Relaxed point defects in Pd20Te7 (R-3)

Each is one defect in a periodic cell, named by the atoms that it adds and removes. Nearby atoms may have rearranged, and its site needn't be the most stable one. Unless it was free, the lattice is the bulk crystal's, which may come from another functional.

One interstitial H atom (HPd40Te14), relaxed in r2SCAN with the lattice free:
55
Lattice="-0.0356 6.8919 7.5599 -6.0228 -3.4392 7.5816 5.9494 -3.4378 7.5243" pbc="T T T"
Pd -0.003 -0.006 4.29
Pd 1.412 -2.321 6.129
Pd -2.789 -0.061 6.196
Pd 1.282 2.429 6.156
Pd -0.036 -0.013 6.995
Te -1.627 -2.048 7.772
Te 2.514 -0.339 7.774
Te -0.997 2.371 7.764
Pd 3.139 -2.868 8.303
Pd -4.146 -1.31 8.335
Pd 0.882 4.227 8.265
Pd -1.919 0.357 9.243
Pd 1.147 1.427 9.244
Pd 0.562 -1.77 9.263
Pd 5.311 -1.661 9.607
Pd -1.274 5.459 9.627
Pd -4.166 -3.785 9.653
Pd 3.14 3.373 9.91
Pd -4.633 1.135 9.974
Pd -1.952 -2.112 10.594
Pd 2.736 -0.551 10.569
Pd -0.978 2.676 10.617
Te 3.373 -3.103 11.108
Te -4.462 -1.37 11.135
Te 0.917 4.494 11.094
Te -0.066 0 11.331
Te 4.336 1.388 11.519
Te -3.47 3.13 11.55
Te -1.111 -4.427 11.674
Pd 0.872 -2.708 12.029
Pd 1.804 2.119 12.024
Pd -2.841 0.567 12.073
Pd 4.513 -1.121 12.676
Pd -1.379 4.504 12.722
Pd -3.32 -3.321 12.76
Pd 1.134 -5.461 13.045
Pd -5.395 1.715 13.01
Pd 4.064 3.756 13.036
Pd -1.243 -1.422 13.413
Pd 1.803 -0.363 13.384
Pd -0.679 1.777 13.416
Pd 4.121 1.278 14.338
Pd -1.012 -4.211 14.42
Pd -3.243 2.896 14.39
Te 1.63 2.067 14.78
Te 0.923 -2.414 14.881
Te -2.642 0.345 14.885
Te -6.044 3.44 15.147
Pd -0.022 0.005 15.601
Pd 2.717 0.026 16.438
Pd -1.416 -2.369 16.492
Pd -1.527 2.334 16.567
H -0.085 1.186 16.944
Pd 1.279 2.379 17.442
Pd -0.15 0.047 18.372
